Relaxed structures from a DFT study of the intrinsic stacking fault on (111) in a random diamond-cubic Si0.917Ge0.083 alloy

They can include metastable forms and reference structures, such as a clean host or a free molecule. Learned potentials proposed many of the starting structures, and made any amorphous part.

The alloy (Ge12Si132), relaxed in r2SCAN:
144
Lattice="11.5854 -6.6889 0 0 13.3777 0 0 -2.2296 18.9594" pbc="T T T"
Si 9.661 -5.607 0.398
Si 3.849 -2.216 0.388
Si 7.694 -2.203 0.375
Si 1.93 1.115 0.389
Si 5.787 1.118 0.387
Si 9.655 1.113 0.389
Si 3.874 4.449 0.39
Si 7.729 4.446 0.389
Si 0.022 4.473 0.388
Si 1.925 7.817 0.381
Ge 5.8 7.808 0.396
Si 0.001 11.141 0.394
Si 3.85 -2.223 2.75
Si 11.569 -2.244 2.735
Si 5.786 1.118 2.748
Si 3.898 4.44 2.744
Si 7.729 4.459 2.749
Si 1.933 7.842 2.734
Si 9.655 -5.588 2.755
Ge 7.711 -2.227 2.766
Si 1.929 1.115 2.751
Si 9.66 1.121 2.751
Si 11.584 4.462 2.757
Si 5.793 7.798 2.791
Si 11.581 -4.465 3.533
Si 1.924 -1.113 3.542
Si 9.679 -1.101 3.544
Si 3.861 2.224 3.542
Si 7.719 2.229 3.524
Ge 1.94 5.577 3.508
Si 9.656 5.569 3.542
Si 0.003 8.925 3.538
Si 3.864 8.928 3.541
Si 7.728 -4.49 3.562
Si 5.755 -1.098 3.551
Si 5.803 5.565 3.55
Si 7.729 -4.463 5.917
Si 1.926 -1.116 5.905
Si 5.758 -1.126 5.901
Si 9.68 -1.128 5.897
Si -0.001 2.221 5.895
Si 3.865 2.22 5.905
Si 7.717 2.256 5.876
Ge 1.938 5.574 5.942
Si 5.801 5.574 5.912
Si 9.655 5.581 5.902
Si 0.001 8.921 5.899
Si 3.862 8.924 5.9
Si 9.65 3.349 6.645
Si 5.791 -3.346 6.687
Si 9.663 -3.348 6.691
Si -0.001 0 6.684
Si 3.851 -0.004 6.698
Ge 7.72 0.001 6.689
Si 11.564 0.018 6.713
Si 1.93 3.307 6.703
Si 5.79 3.346 6.689
Si 3.895 6.711 6.706
Si 7.728 6.687 6.702
Si 1.934 10.032 6.687
Si 5.797 -3.342 9.049
Si 0.006 0.04 9.041
Si 5.784 3.337 9.049
Ge 9.622 3.322 9.035
Si 1.968 10.018 9.043
Si 9.656 -3.336 9.051
Si 3.861 -0.001 9.057
Si 7.716 -0.011 9.087
Si 11.583 -0.001 9.067
Si 1.93 3.341 9.056
Si 3.871 6.695 9.058
Si 7.721 6.694 9.064
Si 9.655 -5.562 9.839
Si 3.874 -2.229 9.847
Si 7.722 -2.238 9.849
Si 1.94 1.122 9.848
Si 0.002 4.457 9.844
Si 3.859 4.46 9.811
Si 1.935 7.8 9.847
Si 5.792 7.815 9.847
Ge 0.027 11.162 9.849
Si 5.788 1.113 9.854
Si 9.648 1.078 9.873
Si 7.689 4.469 9.853
Si 9.678 -5.558 12.214
Si 3.859 -2.223 12.228
Si 7.723 -2.233 12.227
Si 11.579 -2.227 12.224
Si 1.934 1.107 12.222
Si 5.795 1.101 12.233
Si 9.658 1.105 12.243
Si 7.73 4.425 12.222
Ge 3.862 4.459 12.228
Si 1.92 7.816 12.227
Si 5.769 7.834 12.219
Si 0.003 11.146 12.255
Si 5.789 -3.328 13.024
Si 9.654 -3.338 13.019
Si 0.007 -0.001 12.995
Si 3.861 0.001 13.027
Si 7.727 -0.008 13.025
Si 1.898 3.325 13.025
Si 5.82 3.318 13.033
Si 9.663 3.334 13.026
Si 0.004 6.686 13.028
Si 3.852 6.728 13.025
Ge 7.718 6.688 13.026
Si 1.934 10.039 13.031
Si 5.791 -3.333 15.403
Si 9.643 -3.335 15.398
Ge 0 -0.005 15.404
Si 3.869 0.003 15.407
Si 7.729 -0.005 15.403
Si 1.902 3.331 15.396
Si 5.826 3.325 15.403
Si 9.659 3.331 15.405
Si 0.003 6.685 15.407
Si 3.859 6.725 15.397
Si 7.708 6.687 15.435
Si 1.935 10.032 15.409
Si 9.627 -5.558 16.175
Si 3.86 -2.226 16.199
Si 7.719 -2.224 16.195
Si 11.575 -2.233 16.199
Si 1.954 1.124 16.212
Si 5.805 1.105 16.196
Si 9.656 1.106 16.198
Ge 3.862 4.461 16.19
Si 7.739 4.452 16.201
Si 1.927 7.81 16.196
Si 5.784 7.821 16.197
Si 0 11.114 16.209
Ge 9.648 -5.574 18.559
Si 3.858 -2.222 18.559
Si 7.72 -2.214 18.556
Si 1.941 1.114 18.569
Si 5.8 1.112 18.555
Si 9.66 1.108 18.561
Si 3.839 4.445 18.582
Si 7.749 4.432 18.554
Si 0 4.465 18.561
Si 1.93 7.81 18.554
Si 5.776 7.839 18.551
Si 0.007 11.135 18.567

The alloy (Ge12Si132), relaxed in r2SCAN:
144
Lattice="11.5854 -6.6889 0 0 13.3777 0 1.9309 1.1148 18.9595" pbc="T T T"
Si 7.693 -2.205 0.374
Si 11.607 -2.218 0.387
Si 1.929 1.116 0.388
Si 5.786 1.117 0.385
Si 9.654 1.111 0.389
Si 3.872 4.446 0.389
Si 7.729 4.446 0.388
Si 11.587 4.45 0.394
Si 1.924 7.817 0.383
Ge 5.8 7.808 0.399
Si 9.659 7.77 0.397
Si 3.848 11.16 0.389
Si 11.569 -2.245 2.736
Si 5.786 1.116 2.747
Si 3.896 4.438 2.742
Si 7.729 4.459 2.749
Si 1.932 7.842 2.736
Si 3.85 11.154 2.75
Ge 7.711 -2.228 2.766
Si 1.929 1.115 2.75
Si 9.66 1.12 2.751
Si 11.584 4.461 2.756
Si 5.793 7.798 2.793
Si 9.653 7.789 2.755
Si 11.58 -4.465 3.533
Si 9.679 -1.102 3.545
Si 3.862 2.224 3.542
Si 7.721 2.229 3.522
Si 11.588 2.238 3.539
Ge 1.941 5.578 3.509
Si 5.802 5.565 3.548
Si 9.656 5.569 3.541
Si 3.864 8.93 3.542
Si 1.925 12.266 3.541
Si 5.755 -1.098 3.552
Si 7.729 8.889 3.564
Si 11.584 -4.467 5.895
Si 5.759 -1.126 5.903
Si 9.681 -1.128 5.9
Si 3.867 2.221 5.904
Si 11.586 2.235 5.899
Si 7.719 2.258 5.874
Ge 1.94 5.576 5.945
Si 5.801 5.575 5.909
Si 9.655 5.582 5.901
Si 3.862 8.926 5.9
Si 7.73 8.917 5.919
Si 1.927 12.263 5.903
Si 9.65 3.351 6.649
Si 9.663 -3.35 6.698
Si 3.852 -0.003 6.698
Ge 7.719 0.003 6.687
Si 11.564 0.021 6.712
Si 1.93 3.305 6.701
Si 5.793 3.347 6.686
Si 3.897 6.714 6.706
Si 7.727 6.687 6.699
Si 11.585 6.688 6.682
Si 1.933 10.034 6.688
Si 5.791 10.03 6.69
Si 5.787 3.338 9.045
Ge 9.621 3.325 9.04
Si 11.59 6.725 9.038
Si 1.966 10.019 9.044
Si 9.655 -3.34 9.06
Si 3.859 -0.001 9.058
Si 7.714 -0.007 9.084
Si 11.583 0.002 9.065
Si 1.93 3.338 9.053
Si 3.875 6.698 9.058
Si 7.72 6.692 9.059
Si 5.795 10.032 9.053
Si 7.717 -2.234 9.844
Si 11.59 -2.229 9.838
Si 1.935 1.118 9.848
Si 3.862 4.46 9.798
Si 1.936 7.8 9.845
Si 9.654 7.805 9.84
Si 3.873 11.148 9.846
Si 5.786 1.116 9.855
Si 9.647 1.08 9.871
Si 7.687 4.472 9.859
Ge 11.613 4.474 9.857
Si 5.797 7.811 9.859
Si 7.694 -2.214 12.216
Si 11.601 -2.214 12.213
Si 1.924 1.101 12.223
Si 5.791 1.114 12.234
Si 9.655 1.112 12.241
Ge 3.87 4.461 12.208
Si 7.726 4.452 12.234
Si 1.93 7.818 12.224
Si 5.799 7.814 12.239
Si 9.656 7.767 12.215
Si 3.856 11.153 12.227
Si 11.591 4.456 12.266
Ge 9.646 -3.35 13.023
Si 3.859 0.002 13.025
Si 7.72 0.003 13.025
Si 11.594 0.007 13.022
Si 1.914 3.326 12.993
Si 5.818 3.33 13.038
Si 9.658 3.342 13.026
Si 3.858 6.719 13.024
Si 7.724 6.679 13.023
Si 11.587 6.681 13.033
Si 1.936 10.036 13.033
Si 5.784 10.046 13.021
Si 9.639 -3.346 15.433
Si 3.862 0 15.405
Si 7.721 0.009 15.403
Si 11.577 0.009 15.4
Ge 1.928 3.335 15.4
Si 5.804 3.345 15.412
Si 9.659 3.341 15.404
Si 3.838 6.682 15.395
Si 7.754 6.673 15.398
Si 11.59 6.679 15.41
Si 1.935 10.03 15.411
Si 5.79 10.066 15.395
Si 7.714 -2.214 16.196
Si 11.558 -2.215 16.174
Si 1.931 1.081 16.213
Si 5.79 1.116 16.199
Si 9.65 1.12 16.193
Si 3.885 4.47 16.201
Si 7.737 4.453 16.197
Si 11.587 4.452 16.199
Si 1.923 7.801 16.201
Ge 5.795 7.807 16.198
Si 9.668 7.797 16.2
Si 3.86 11.154 16.195
Si 7.706 -2.196 18.55
Ge 11.579 -2.231 18.558
Si 1.938 1.101 18.57
Si 5.788 1.12 18.559
Si 9.65 1.129 18.555
Si 3.87 4.459 18.562
Si 7.731 4.458 18.555
Si 11.59 4.452 18.561
Si 1.931 7.808 18.562
Si 5.77 7.79 18.589
Si 9.678 7.776 18.554
Si 3.862 11.154 18.554

The alloy (Ge12Si132), relaxed in r2SCAN:
144
Lattice="11.5854 -6.6889 0 0 13.3777 0 -1.9309 1.1148 18.9588" pbc="T T T"
Si 3.849 -2.219 0.389
Si 7.696 -2.205 0.376
Si 1.931 1.114 0.389
Si 5.788 1.118 0.385
Si 9.656 1.112 0.389
Si 3.874 4.445 0.389
Si 7.729 4.446 0.387
Si 0.022 4.472 0.388
Si 1.925 7.817 0.383
Ge 5.802 7.807 0.399
Si 9.661 7.77 0.399
Si 0.004 11.139 0.394
Si 5.787 1.117 2.747
Si -0.016 4.444 2.735
Si 3.897 4.438 2.743
Si 7.729 4.459 2.748
Si 1.933 7.842 2.736
Si 3.851 -2.224 2.751
Ge 7.712 -2.228 2.768
Si 1.93 1.114 2.752
Si 9.661 1.12 2.751
Si 5.794 7.798 2.793
Si 9.654 7.789 2.757
Si 0 11.15 2.756
Si 9.679 -1.1 3.545
Si -0.005 2.224 3.533
Si 3.861 2.224 3.541
Si 7.719 2.23 3.522
Ge 1.939 5.578 3.507
Si 5.802 5.565 3.549
Si 9.656 5.569 3.54
Si 0.001 8.926 3.539
Si 3.864 8.929 3.544
Si 1.924 12.265 3.543
Si 5.754 -1.097 3.553
Si 7.728 8.889 3.564
Si 7.728 -4.461 5.919
Si 5.757 -1.126 5.904
Si 9.68 -1.128 5.9
Si -0.002 2.221 5.894
Si 3.866 2.222 5.903
Si 7.717 2.259 5.874
Ge 1.937 5.575 5.943
Si 5.8 5.576 5.91
Si 9.655 5.582 5.899
Si -0.001 8.922 5.899
Si 3.861 8.925 5.903
Si 1.926 12.262 5.906
Si 9.65 3.351 6.647
Si 9.664 -3.35 6.693
Si -0.001 0 6.683
Si 3.85 -0.001 6.699
Ge 7.719 0.004 6.686
Si 1.93 3.305 6.7
Si 5.791 3.348 6.689
Si -0.021 6.709 6.715
Si 3.894 6.712 6.706
Si 7.728 6.686 6.696
Si 1.931 10.032 6.69
Si 5.791 10.031 6.693
Si 0.005 0.039 9.041
Si 5.786 3.339 9.049
Ge 9.621 3.326 9.038
Si 1.964 10.018 9.046
Si 5.798 -3.345 9.057
Si 9.657 -3.34 9.054
Si 3.857 0.002 9.058
Si 7.716 -0.007 9.082
Si 1.93 3.337 9.052
Si -0.001 6.689 9.069
Si 3.872 6.694 9.058
Si 7.723 6.691 9.055
Si 9.653 -5.57 9.841
Si 3.871 -2.227 9.84
Si 7.725 -2.233 9.843
Si 0.007 4.456 9.84
Si 3.858 4.458 9.806
Si 5.798 7.805 9.847
Si 1.934 1.122 9.856
Si 5.787 1.115 9.853
Si 9.648 1.081 9.87
Si 7.688 4.473 9.86
Si 1.938 7.799 9.853
Ge 0.025 11.165 9.857
Si 3.834 -2.209 12.215
Si 7.748 -2.216 12.216
Si 1.921 1.111 12.234
Si 5.795 1.11 12.23
Si 9.657 1.116 12.24
Si 0.001 4.458 12.217
Ge 3.861 4.452 12.219
Si 7.729 4.455 12.235
Si 1.928 7.813 12.236
Si 5.801 7.779 12.22
Si 9.654 7.797 12.218
Si -0.004 11.154 12.266
Ge 5.789 -3.34 13.024
Si 9.661 -3.349 12.984
Si -0.006 0.003 13.033
Si 3.856 0.01 13.024
Si 7.728 0.003 13.022
Si 1.903 3.329 13.033
Si 5.819 3.328 13.034
Si 9.656 3.343 13.028
Si -0.001 6.683 13.02
Si 3.864 6.711 13.026
Si 7.73 6.681 13.025
Si 1.926 10.043 13.026
Ge 9.655 -3.352 15.395
Si -0.001 0.002 15.41
Si 3.859 0.01 15.402
Si 7.712 0.009 15.399
Si 1.935 3.345 15.408
Si 5.801 3.339 15.407
Si 9.653 3.341 15.407
Si -0.023 6.676 15.393
Si 3.893 6.677 15.398
Si 7.73 6.677 15.404
Si 5.778 10.033 15.434
Si 1.931 10.064 15.399
Si 3.854 -2.213 16.198
Si 7.698 -2.215 16.173
Si 1.928 1.117 16.2
Si 5.787 1.119 16.197
Si 9.647 1.111 16.196
Si 0.022 4.469 16.209
Si 3.873 4.453 16.187
Si 7.725 4.453 16.202
Ge 1.932 7.804 16.2
Si 5.808 7.798 16.199
Si 9.653 7.772 16.212
Si -0.004 11.153 16.191
Si 3.869 4.457 18.548
Si 3.846 -2.195 18.552
Ge 7.718 -2.231 18.557
Si 1.928 1.12 18.56
Si 5.789 1.129 18.557
Si 9.655 1.12 18.558
Si 0.008 4.458 18.567
Si 7.73 4.454 18.563
Si 1.908 7.789 18.59
Si 5.818 7.777 18.553
Si 9.661 7.791 18.57
Si 0 11.153 18.551

The alloy (Ge12Si132), relaxed in r2SCAN:
144
Lattice="11.5854 -6.6889 0 0 13.3777 0 1.9309 1.1148 18.9591" pbc="T T T"
Si 7.697 -2.204 0.378
Si 11.607 -2.217 0.39
Si 1.932 1.116 0.396
Si 5.787 1.117 0.393
Si 9.655 1.113 0.395
Si 3.869 4.443 0.393
Si 7.728 4.445 0.395
Si 11.588 4.452 0.398
Si 1.923 7.818 0.394
Ge 5.799 7.808 0.408
Si 9.661 7.771 0.4
Si 3.85 11.159 0.393
Si 11.569 -2.245 2.739
Si 3.894 4.437 2.747
Si 1.931 7.842 2.746
Ge 7.713 -2.228 2.77
Si 1.931 1.115 2.757
Si 5.786 1.116 2.755
Si 9.66 1.121 2.757
Si 7.728 4.458 2.754
Si 11.584 4.461 2.76
Si 5.792 7.798 2.801
Si 9.654 7.79 2.758
Si 3.851 11.153 2.754
Si 11.58 -4.465 3.537
Si 9.679 -1.101 3.549
Si 3.861 2.223 3.549
Si 7.719 2.229 3.529
Si 11.586 2.238 3.546
Ge 1.938 5.576 3.515
Si 9.655 5.569 3.544
Si 1.925 12.264 3.545
Si 5.755 -1.1 3.556
Si 5.8 5.563 3.552
Si 3.863 8.929 3.55
Si 7.728 8.888 3.568
Si 11.583 -4.468 5.899
Si 5.76 -1.128 5.908
Si 9.679 -1.128 5.903
Si 3.866 2.221 5.911
Si 11.584 2.235 5.906
Si 7.718 2.258 5.881
Ge 1.937 5.574 5.95
Si 5.799 5.575 5.914
Si 9.655 5.582 5.904
Si 3.862 8.925 5.909
Si 7.729 8.916 5.923
Si 1.927 12.261 5.907
Si 9.663 -3.349 6.699
Si 3.853 -0.004 6.701
Ge 7.72 0.004 6.692
Si 11.563 0.021 6.718
Si 1.929 3.305 6.708
Si 5.792 3.348 6.694
Si 9.65 3.352 6.655
Si 3.895 6.711 6.711
Si 7.727 6.687 6.702
Si 11.586 6.688 6.685
Si 1.933 10.033 6.694
Si 5.792 10.03 6.699
Ge 9.623 3.328 9.047
Si 11.594 6.726 9.042
Si 1.967 10.019 9.05
Si 9.657 -3.338 9.061
Si 3.864 -0.002 9.06
Si 7.716 -0.006 9.09
Si 11.581 0.002 9.071
Si 1.928 3.337 9.061
Si 5.787 3.34 9.055
Si 3.871 6.695 9.063
Si 7.719 6.693 9.063
Si 5.798 10.032 9.063
Si 7.723 -2.233 9.846
Si 11.588 -2.229 9.844
Si 1.942 1.117 9.849
Si 3.857 4.458 9.806
Si 1.934 7.799 9.846
Si 9.655 7.806 9.835
Si 3.874 11.148 9.847
Si 5.787 1.116 9.855
Si 9.648 1.083 9.873
Si 7.688 4.475 9.86
Ge 11.614 4.476 9.858
Si 5.793 7.807 9.857
Si 7.722 -2.199 12.201
Si 11.578 -2.224 12.204
Si 1.938 1.1 12.206
Si 5.79 1.114 12.215
Si 9.653 1.122 12.224
Ge 3.857 4.453 12.202
Si 7.728 4.461 12.216
Si 11.594 4.457 12.25
Si 1.921 7.811 12.207
Si 5.773 7.795 12.214
Si 9.682 7.784 12.189
Si 3.861 11.147 12.209
Si 11.597 -4.463 12.958
Si 5.789 -1.112 12.999
Si 9.65 -1.106 13.001
Si 3.858 2.198 13.017
Si 7.719 2.231 13.006
Si 11.583 2.23 13.012
Si 1.905 5.592 13.007
Si 5.812 5.579 13.013
Si 9.661 5.57 13.006
Si 3.85 8.919 13
Ge 7.735 8.923 13.008
Si 1.936 12.26 13.017
Ge 11.593 -4.464 15.368
Si 5.792 -1.114 15.378
Si 9.65 -1.102 15.377
Si 3.868 2.218 15.392
Si 7.723 2.226 15.384
Si 11.581 2.232 15.39
Si 5.793 5.542 15.382
Si 1.935 5.588 15.381
Si 9.65 5.568 15.385
Si 3.832 8.935 15.375
Si 7.744 8.932 15.417
Si 1.935 12.262 15.393
Si 11.585 -2.2 16.147
Si 7.726 -2.216 16.178
Si 1.958 1.099 16.197
Si 5.799 1.111 16.18
Si 9.652 1.122 16.178
Si 3.856 4.45 16.175
Si 7.726 4.448 16.179
Si 11.586 4.461 16.181
Si 1.923 7.812 16.184
Ge 5.781 7.8 16.191
Si 9.644 7.785 16.191
Si 3.863 11.152 16.177
Si 7.71 -2.195 18.55
Ge 11.581 -2.23 18.551
Si 1.941 1.104 18.571
Si 5.79 1.12 18.559
Si 9.65 1.13 18.557
Si 3.867 4.455 18.558
Si 7.729 4.456 18.556
Si 11.591 4.454 18.562
Si 1.932 7.811 18.563
Si 5.766 7.788 18.597
Si 9.678 7.776 18.559
Si 3.863 11.152 18.554

The alloy (Ge12Si132), relaxed in r2SCAN:
144
Lattice="11.5854 -6.6889 0 0 13.3777 0 -1.9309 1.1148 18.9593" pbc="T T T"
Si 3.852 -2.222 0.392
Si 7.698 -2.206 0.377
Si 1.93 1.115 0.393
Si 5.789 1.118 0.393
Si 9.655 1.113 0.396
Si 3.871 4.446 0.393
Si 7.725 4.447 0.39
Si 0.02 4.474 0.394
Si 1.924 7.818 0.389
Ge 5.8 7.808 0.409
Si 9.658 7.771 0.405
Si 0.002 11.14 0.4
Si -0.018 4.445 2.741
Si 3.896 4.438 2.747
Si 1.932 7.842 2.742
Ge 7.714 -2.229 2.769
Si 1.931 1.114 2.756
Si 5.788 1.117 2.754
Si 9.661 1.121 2.758
Si 7.728 4.459 2.751
Si 5.793 7.798 2.802
Si 9.653 7.79 2.762
Si 0 11.15 2.761
Si 3.853 11.151 2.753
Si -0.004 2.224 3.537
Si 3.862 2.224 3.547
Si 7.721 2.23 3.528
Ge 1.939 5.577 3.513
Si 9.656 5.568 3.544
Si 0.002 8.927 3.546
Si 1.927 12.263 3.544
Si 5.757 -1.099 3.555
Si 9.679 -1.101 3.551
Si 5.802 5.564 3.553
Si 3.864 8.928 3.55
Si 7.729 8.888 3.57
Si 7.729 -4.461 5.924
Si 5.76 -1.128 5.906
Si 9.68 -1.128 5.905
Si -0.001 2.222 5.899
Si 3.867 2.221 5.91
Si 7.719 2.259 5.88
Ge 1.937 5.574 5.948
Si 5.8 5.575 5.914
Si 9.655 5.581 5.904
Si -0.001 8.923 5.906
Si 3.862 8.925 5.909
Si 1.928 12.26 5.907
Si 9.663 -3.349 6.699
Si 0.001 -0.001 6.684
Si 3.852 -0.004 6.702
Ge 7.718 0.004 6.692
Si 1.929 3.305 6.707
Si 5.792 3.348 6.693
Si 9.649 3.352 6.656
Si -0.023 6.71 6.72
Si 3.893 6.711 6.71
Si 7.727 6.687 6.701
Si 1.932 10.032 6.696
Si 5.792 10.031 6.698
Si 0.008 0.038 9.04
Ge 9.621 3.328 9.048
Si 5.797 -3.345 9.062
Si 9.655 -3.339 9.061
Si 3.861 -0.002 9.061
Si 7.714 -0.006 9.089
Si 1.928 3.337 9.06
Si 5.785 3.34 9.053
Si -0.004 6.691 9.075
Si 3.868 6.694 9.062
Si 7.719 6.693 9.062
Si 1.965 10.018 9.053
Si 9.656 -5.572 9.834
Si 3.873 -2.23 9.847
Si 7.723 -2.233 9.849
Si 0.002 4.459 9.842
Si 3.858 4.459 9.807
Si 5.792 7.806 9.848
Si 1.94 1.118 9.85
Si 5.787 1.117 9.854
Si 9.646 1.083 9.872
Si 7.686 4.475 9.861
Si 1.934 7.799 9.855
Ge 0.027 11.167 9.857
Si 3.863 -2.231 12.209
Si 7.725 -2.2 12.205
Si 1.935 1.101 12.209
Si 5.791 1.115 12.213
Si 9.652 1.121 12.223
Si -0.008 4.462 12.2
Ge 3.859 4.453 12.203
Si 7.727 4.463 12.218
Si 1.924 7.81 12.22
Si 5.774 7.794 12.203
Si 9.684 7.785 12.189
Si 0.006 11.149 12.248
Ge 7.733 -4.461 12.999
Si 1.936 -1.119 13.013
Si 5.79 -1.11 12.996
Si 9.657 -1.106 13.002
Si 0.009 2.228 12.967
Si 3.859 2.197 13.015
Si 7.718 2.233 13.007
Si 1.902 5.584 13.007
Si 5.812 5.584 13.015
Si 9.659 5.572 13.008
Si -0.006 8.922 13.006
Si 3.86 8.919 13.002
Si 1.938 -1.12 15.388
Si 5.796 -1.109 15.374
Si 9.656 -1.106 15.38
Ge -0.002 2.223 15.381
Si 3.87 2.218 15.389
Si 7.717 2.233 15.386
Si 1.929 5.549 15.378
Si 5.794 5.575 15.389
Si 9.642 5.574 15.388
Si -0.03 8.936 15.379
Si 3.89 8.933 15.38
Si 7.724 8.913 15.408
Si 7.726 -2.229 16.144
Si 3.871 -2.223 16.173
Si 1.958 1.098 16.194
Si 5.799 1.114 16.18
Si 9.643 1.12 16.18
Si -0.004 4.482 16.193
Si 3.865 4.45 16.17
Si 7.72 4.456 16.185
Ge 1.929 7.808 16.185
Si 5.797 7.802 16.182
Si 9.631 7.786 16.201
Si -0.006 11.159 16.175
Si 3.851 -2.199 18.547
Ge 7.721 -2.232 18.551
Si 1.93 1.118 18.567
Si 5.79 1.129 18.559
Si 9.655 1.122 18.561
Si 0.004 4.46 18.569
Si 3.865 4.456 18.55
Si 7.727 4.453 18.565
Si 1.908 7.791 18.593
Si 5.814 7.779 18.555
Si 9.659 7.791 18.575
Si -0.001 11.154 18.553

The alloy (Ge12Si132), relaxed in r2SCAN:
144
Lattice="11.5854 -6.6889 0 0 13.3777 0 0 -2.2296 18.9593" pbc="T T T"
Si 9.66 -5.61 0.408
Si 3.85 -2.219 0.394
Si 7.695 -2.206 0.376
Si 1.931 1.112 0.398
Si 5.786 1.118 0.395
Si 9.654 1.116 0.4
Si 3.873 4.446 0.394
Si 7.727 4.448 0.391
Si 0.021 4.471 0.387
Si 1.925 7.818 0.391
Ge 5.799 7.805 0.405
Si 0.001 11.144 0.394
Si 11.568 -2.244 2.736
Si 3.896 4.439 2.747
Si 1.933 7.843 2.743
Si 9.654 -5.59 2.764
Si 3.852 -2.224 2.755
Ge 7.713 -2.228 2.768
Si 1.93 1.113 2.759
Si 5.786 1.118 2.756
Si 9.66 1.123 2.76
Si 7.729 4.461 2.752
Si 11.584 4.464 2.757
Si 5.793 7.796 2.798
Si 11.581 -4.463 3.537
Si 1.925 -1.114 3.547
Si 9.679 -1.1 3.548
Si 3.86 2.225 3.549
Si 7.719 2.233 3.53
Ge 1.938 5.578 3.512
Si 9.656 5.568 3.547
Si 0.002 8.93 3.543
Si 3.865 8.93 3.549
Si 7.728 -4.489 3.567
Si 5.756 -1.098 3.556
Si 5.801 5.565 3.554
Si 7.729 -4.461 5.922
Si 1.927 -1.116 5.909
Si 5.76 -1.127 5.907
Si 9.68 -1.128 5.902
Si -0.001 2.222 5.9
Si 3.866 2.222 5.912
Si 7.717 2.26 5.881
Ge 1.937 5.574 5.948
Si 5.8 5.575 5.916
Si 9.655 5.581 5.907
Si 0 8.925 5.904
Si 3.863 8.925 5.907
Si 5.792 -3.347 6.697
Si 9.663 -3.35 6.698
Si 0 -0.001 6.686
Si 3.853 -0.005 6.702
Ge 7.72 0.004 6.69
Si 11.562 0.021 6.716
Si 1.929 3.305 6.71
Si 5.791 3.347 6.697
Si 9.65 3.35 6.657
Si 3.894 6.71 6.71
Si 7.727 6.686 6.703
Si 1.933 10.032 6.693
Si 0.007 0.036 9.042
Ge 9.622 3.326 9.049
Si 1.967 10.017 9.049
Si 5.798 -3.345 9.061
Si 9.656 -3.34 9.06
Si 3.863 -0.004 9.061
Si 7.717 -0.007 9.088
Si 11.581 0.001 9.07
Si 1.929 3.337 9.064
Si 5.784 3.339 9.057
Si 3.869 6.692 9.062
Si 7.72 6.692 9.063
Si 9.655 -5.571 9.838
Si 3.874 -2.231 9.848
Si 7.723 -2.232 9.845
Si 1.94 1.116 9.849
Si 0.001 4.46 9.841
Si 3.857 4.459 9.816
Si 1.934 7.799 9.847
Si 5.792 7.807 9.849
Si 5.788 1.114 9.854
Si 9.648 1.081 9.874
Si 7.687 4.474 9.86
Ge 0.03 11.164 9.856
Si 9.684 -5.59 12.194
Si 3.863 -2.232 12.211
Si 7.724 -2.198 12.2
Si 11.575 -2.223 12.2
Si 1.936 1.098 12.206
Si 5.792 1.111 12.214
Si 9.654 1.119 12.227
Ge 3.857 4.456 12.215
Si 7.728 4.462 12.215
Si 1.921 7.812 12.208
Si 5.772 7.797 12.203
Si 0.01 11.146 12.246
Ge 7.729 -4.453 13.001
Si 1.937 -1.12 13.017
Si 5.791 -1.115 13.002
Si 9.652 -1.108 13.007
Si 0.014 2.232 12.962
Si 3.86 2.192 13.01
Si 7.719 2.231 13.005
Si 11.583 2.231 13.012
Si 1.896 5.594 13.006
Si 5.816 5.588 13.016
Si 9.663 5.569 12.999
Si 3.854 8.917 13
Si 7.717 -4.453 15.411
Si 1.938 -1.127 15.394
Si 5.796 -1.123 15.382
Si 9.645 -1.107 15.387
Ge 0.006 2.232 15.373
Si 3.87 2.188 15.38
Si 7.723 2.229 15.383
Si 11.581 2.235 15.39
Si 1.898 5.602 15.378
Si 5.821 5.592 15.388
Si 9.656 5.565 15.376
Si 3.859 8.92 15.379
Si 9.631 -5.593 16.154
Si 3.868 -2.235 16.182
Si 7.725 -2.224 16.186
Si 11.574 -2.196 16.192
Si 1.955 1.089 16.196
Si 5.805 1.102 16.178
Si 9.652 1.119 16.182
Ge 3.854 4.456 16.175
Si 7.733 4.455 16.176
Si 1.927 7.82 16.178
Si 5.786 7.814 16.18
Si 0 11.15 16.183
Ge 9.649 -5.583 18.557
Si 3.86 -2.225 18.561
Si 7.72 -2.213 18.563
Si 1.941 1.108 18.571
Si 5.799 1.111 18.555
Si 9.658 1.111 18.563
Si 3.837 4.444 18.586
Si 7.749 4.434 18.551
Si -0.001 4.47 18.568
Si 1.931 7.81 18.555
Si 5.776 7.835 18.552
Si 0.007 11.14 18.564
